Relaxed structures from a DFT study of Zr on Si's site next to interstitial H in SiO2 (P3221)

They can include metastable forms, forms that only their symmetry keeps from distorting, and reference structures, such as a clean host or a free molecule. Many lattices were held, and may come from another functional. Learned potentials proposed many of the starting structures, and made any amorphous part.

A supercell with the defect (1 H, 96 O, 47 Si and 1 Zr atoms, charge -1), relaxed in r2SCAN:
145
Lattice="-12.2981 4.2602 0 -2.4596 -12.7805 0 7.3788 4.2602 10.8321" pbc="T T T"
Si -6.055 -10.53 0
Si -3.658 -6.234 0.018
Si -11.038 -2.046 0.003
Si -1.14 -2.015 0.006
Si -13.546 -6.085 0.132
O -4.595 -10.24 0.635
O -12.014 -5.949 0.632
O -9.577 -1.805 0.641
O -4.608 -1.807 0.636
O -7.055 2.27 0.581
O -7.097 -5.992 0.651
O -2.201 -6.007 0.67
O -12.001 2.521 0.682
O -7.089 -2.489 1.149
O -4.655 -6.775 1.173
O -9.552 -6.715 1.169
O -12.045 -2.538 1.173
O -2.15 -2.54 1.158
O -4.559 1.683 1.163
O -9.473 1.792 1.225
O -2.135 -10.753 1.424
Si -6.067 1.86 1.741
Si -11.026 -6.509 1.786
Si -6.115 -6.52 1.821
Si -1.198 -6.53 1.827
Si -8.55 -2.277 1.794
Si -3.604 -2.281 1.808
Si -10.952 1.992 1.807
Si -3.672 -10.674 1.888
O -11.57 -7.875 2.443
O -9.044 -3.677 2.424
O -11.492 0.59 2.408
O -1.707 0.681 2.448
O -6.671 -7.894 2.455
O -1.772 -7.884 2.487
O -4.14 -3.642 2.484
O -6.518 0.478 2.456
O -6.017 2.992 2.9
O -10.968 -5.389 2.962
O -6.019 -5.394 2.975
O -1.074 -5.411 2.988
O -8.498 -1.167 2.97
O 1.353 -1.164 2.998
O -3.519 -1.143 2.954
O -3.742 -9.57 3.069
Si -7.631 -8.597 3.555
Si -9.981 -4.284 3.592
Si -5.095 -4.252 3.639
Si -0.113 -4.265 3.594
Si -7.536 -0.028 3.597
Si -2.606 0.011 3.61
Si -10.01 4.257 3.613
Si -2.702 -8.486 3.67
O -8.715 -7.532 4.12
O -1.033 -3.107 4.234
O -8.452 1.162 4.194
O -3.592 -7.331 4.341
O -10.854 -3.112 4.271
O -6.042 -3.106 4.272
O -3.555 1.114 4.303
O 1.347 1.127 4.275
O -9.041 -4.963 4.716
O -1.603 -0.593 4.722
O -4.238 3.607 4.75
O -1.73 -9.15 4.777
O 0.845 -4.866 4.751
O -4.166 -4.847 4.815
O -6.662 -0.618 4.82
O -9.06 3.646 4.775
Si -8.606 -6.41 5.281
Si 1.366 -6.239 5.42
Si -6.06 -1.977 5.436
Si -1.089 -1.969 5.382
Si -8.523 2.253 5.384
Si -3.652 2.269 5.43
Si 1.271 2.255 5.424
Si -3.652 -6.21 5.504
O -7.061 -6.406 5.715
O 0.37 -1.752 6.034
O -4.567 -1.69 5.974
O -7.066 2.489 6.036
O -2.169 -5.996 6.102
O -9.483 -1.734 6.088
O 2.731 2.498 6.07
O -2.195 2.559 6.071
O -2.092 -2.428 6.548
O -7.092 5.984 6.537
O 0.328 -6.728 6.554
O 2.795 -2.537 6.562
O 0.26 1.743 6.575
O -4.627 1.761 6.619
O -4.652 -6.705 6.672
O -7.012 -2.459 6.655
Si -6.225 -6.629 7.086
Si -3.588 -2.275 7.139
Si -1.128 -6.528 7.22
Si 1.339 -2.285 7.213
Si -6.1 1.989 7.233
Si -1.19 2.023 7.226
Si 3.763 1.992 7.209
Si -8.49 -2.24 7.269
O -4.112 -3.688 7.642
O -1.597 -7.956 7.806
O -1.749 0.642 7.842
O -4.167 4.742 7.789
O 0.794 -3.66 7.857
O -9.035 -3.634 7.858
O -6.628 0.605 7.87
O 3.246 0.616 7.876
O -6.554 -5.404 8.038
O -1.056 -5.429 8.399
O -3.562 -1.19 8.354
O 1.404 -1.171 8.383
O -6.08 3.093 8.415
O -1.055 3.122 8.396
O 3.866 3.115 8.364
O 3.833 -5.397 8.455
Si 2.34 -8.525 9.019
Si -0.143 -4.268 9.036
Si -2.657 -0.027 9.002
Si 2.298 0.002 9.033
Si -5.086 4.223 9.01
Si -0.089 4.274 9.003
Zr -5.217 -4.392 9.137
Si -7.567 0.054 9.068
O 1.412 -7.365 9.647
O 3.766 -3.037 9.63
O 1.337 1.138 9.647
O -0.965 5.456 9.589
O -1.057 -3.102 9.662
O -3.61 1.088 9.676
O -5.976 5.396 9.666
O -6.35 -2.96 9.858
H -2.737 6.624 9.907
O 0.784 -4.881 10.211
O -1.686 -0.616 10.153
O 3.206 -0.571 10.243
O -4.165 3.596 10.181
O 0.84 3.641 10.167
O 5.698 3.626 10.204
O -6.654 -0.419 10.32
O -3.707 -4.58 10.436
Si -1.172 -1.99 10.825
Si 1.307 2.253 10.821
Si -1.215 6.599 10.757
